Relaxed point defects in Hf7SiO16 (P1)

Each is one defect in a periodic cell, named by the atoms that it adds and removes. Nearby atoms may have rearranged, and its site needn't be the most stable one. Unless it was free, the lattice is the bulk crystal's, which may come from another functional.

Si in place of one O atom (Hf28O63Si5, charge -3, atomic moments summing to 0.7 μB), loosely relaxed in r2SCAN:
96
Lattice="-6.8453 7.3323 0.0054 -0.9916 -0.922 -10.0242 -7.7716 -7.3639 0.0145" pbc="T T T"
Hf -1.039 -0.869 -9.888
Hf -8.256 3.09 -9.861
O -12.294 -2.137 -9.263
O -10.193 -0.733 -9.251
O -6.604 -4.397 -9.198
O -8.797 -6.025 -9.107
O -4.971 -1.991 -9.126
O -2.914 -0.498 -9.061
O -8.355 1.184 -9.083
O -6.269 3.026 -8.914
O -8.806 -2.89 -8.796
O -12.184 0.608 -8.785
O -11.081 -4.477 -8.669
O -5.025 0.677 -8.692
O -10.306 2.853 -8.702
O -8.38 4.714 -8.559
O -7.198 -0.908 -8.321
O -14.408 -0.844 -8.301
Hf -10.69 -2.478 -7.932
Hf -7.138 -6.207 -7.831
Hf -6.712 -2.781 -7.791
Hf -3.399 -2.237 -7.779
Hf -10.142 0.878 -7.828
Hf -6.778 1.13 -7.711
Hf -2.918 1.119 -7.674
Hf -6.325 4.627 -7.588
O -7.355 -4.507 -6.762
O -10.765 -0.8 -6.772
O -5.034 -3.093 -6.737
O -9.016 -6.508 -6.58
O -12.366 -2.998 -6.619
O -3.495 -0.608 -6.588
O -8.57 0.67 -6.587
O -7.061 2.866 -6.605
O -10.061 -3.517 -6.199
O -11.225 1.706 -6.187
O -9.674 3.936 -6.151
O -7.661 -2.136 -6.076
O -13.409 0.158 -6.078
O -6.076 0.201 -6.066
O -7.352 5.298 -6.047
O -3.886 1.944 -5.886
Si -11.152 3.237 -5.45
Si -11.619 -3.753 -5.189
Hf -8.378 -3.887 -5.148
Hf -11.73 -0.18 -5.063
Hf -8.295 -7.677 -5.008
Hf -7.785 -0.403 -5.023
Hf -4.455 0.109 -4.894
Hf -8.053 3.495 -4.939
O -11.364 -2.084 -4.468
O -5.704 -3.902 -4.443
O -10.009 2.838 -4.204
O -5.35 3.52 -4.219
O -4.226 -1.801 -4.128
O -9.591 -0.318 -4.075
O -7.673 1.599 -4.144
O -8.072 -5.603 -4.003
O -2.335 0.05 -4.012
O -10.324 -4.153 -3.868
O -7.851 5.332 -3.778
O -8.118 -2.47 -3.643
O -13.554 -0.602 -3.627
O -6.248 -0.463 -3.629
O -11.616 1.034 -3.448
O -4.337 1.259 -3.221
Hf -5.994 -2.439 -3.003
Hf -10.077 -2.033 -2.817
Hf -9.608 1.34 -2.77
Hf -2.824 -1.682 -2.705
Hf -2.292 1.567 -2.657
Hf -6.035 4.783 -2.661
Hf -6.537 -6.027 -2.579
Hf -6.201 1.655 -2.531
O -11.826 -2.491 -1.9
Si -8.439 3.563 -1.927
O -6.606 -4.159 -1.836
O -4.437 -2.537 -1.713
O -7.859 0.783 -1.708
O -8.356 -6.327 -1.579
O -10.256 -0.443 -1.532
O -9.456 -3.28 -1.253
O -2.914 -0.261 -1.346
O -6.989 -1.74 -1.186
O -5.662 3.175 -1.231
O -10.637 1.82 -1.04
O -3.201 1.995 -0.873
O -6.531 5.733 -0.896
O -12.702 0.508 -0.769
O -5.379 0.54 -0.752
Hf -7.704 -3.42 -0.28
Si -11.057 0.313 -0.156
Hf -10.642 3.619 -0.219
Hf -3.735 3.805 -0.25
Hf -7.259 -0.111 -0.019
Si -3.796 0.489 -0.036

Si in place of one O atom (Hf28O63Si5, charge -5, atomic moments summing to 0.7 μB), loosely relaxed in r2SCAN:
96
Lattice="-6.8453 7.3323 0.0054 -0.9916 -0.922 -10.0242 -7.7716 -7.3639 0.0145" pbc="T T T"
Hf -1.053 -0.901 -9.876
Hf -8.315 3.136 -9.907
O -12.297 -2.155 -9.275
O -10.197 -0.755 -9.258
O -6.616 -4.433 -9.197
O -8.819 -6.044 -9.113
O -5.021 -1.999 -9.138
O -2.947 -0.516 -9.089
O -8.372 1.184 -9.093
O -6.275 3.013 -8.894
O -8.806 -2.903 -8.794
O -11.092 -4.484 -8.66
O -12.191 0.539 -8.728
O -5.036 0.668 -8.677
O -10.319 2.845 -8.608
O -8.332 4.719 -8.492
O -7.219 -0.913 -8.315
O -14.413 -0.849 -8.29
Hf -10.694 -2.484 -7.939
Hf -7.136 -6.211 -7.846
Hf -6.716 -2.798 -7.811
Hf -3.403 -2.288 -7.84
Hf -10.151 0.872 -7.845
Hf -6.802 1.145 -7.721
Hf -2.927 1.094 -7.682
Hf -6.339 4.615 -7.581
O -7.358 -4.518 -6.756
O -5.042 -3.107 -6.753
O -10.759 -0.811 -6.767
O -9.02 -6.522 -6.584
O -12.348 -3.002 -6.636
O -3.505 -0.628 -6.614
O -8.579 0.665 -6.594
O -7.066 2.861 -6.587
O -10.048 -3.518 -6.206
O -11.224 1.701 -6.186
O -7.656 -2.142 -6.082
O -13.408 0.169 -6.077
O -6.073 0.2 -6.079
O -9.677 3.974 -6.14
O -7.303 5.29 -6
O -3.862 1.934 -5.9
Si -11.133 3.243 -5.469
Si -11.603 -3.752 -5.204
Hf -8.371 -3.883 -5.142
Hf -11.728 -0.171 -5.058
Hf -8.292 -7.674 -4.999
Hf -7.787 -0.399 -5.028
Hf -4.447 0.096 -4.902
Hf -8.047 3.483 -4.894
O -5.678 -3.877 -4.457
O -11.328 -2.067 -4.48
O -5.284 3.528 -4.263
O -7.644 1.572 -4.19
O -9.996 2.802 -4.239
O -4.19 -1.793 -4.102
O -9.592 -0.301 -4.064
O -8.054 -5.598 -4.007
O -2.334 0.071 -4.014
O -10.299 -4.15 -3.875
O -6.242 -0.481 -3.652
O -7.863 5.349 -3.749
O -8.114 -2.459 -3.645
O -13.547 -0.601 -3.637
O -11.631 1.048 -3.438
O -4.359 1.273 -3.239
Hf -5.977 -2.432 -3.012
Hf -10.074 -2.024 -2.812
Hf -9.624 1.359 -2.743
Hf -6.071 4.725 -2.662
Hf -6.549 -6.054 -2.563
Hf -2.8 -1.678 -2.647
Hf -2.325 1.572 -2.643
Hf -6.245 1.69 -2.559
Si -8.445 3.524 -1.968
O -6.621 -4.165 -1.866
O -11.818 -2.518 -1.924
O -4.467 -2.468 -1.698
O -7.867 0.739 -1.729
O -8.375 -6.366 -1.585
O -10.283 -0.439 -1.526
O -2.974 -0.178 -1.377
O -9.434 -3.259 -1.242
O -6.977 -1.743 -1.18
O -5.685 3.178 -1.222
O -10.604 1.837 -0.98
O -3.216 2.041 -0.859
O -6.458 5.728 -0.869
O -12.703 0.532 -0.749
O -5.395 0.566 -0.733
Hf -7.671 -3.428 -0.279
Hf -10.512 3.743 -0.256
Hf -3.761 3.843 -0.239
Si -11.054 0.335 -0.138
Hf -7.254 -0.103 -0.026
Si -3.817 0.51 -0.032
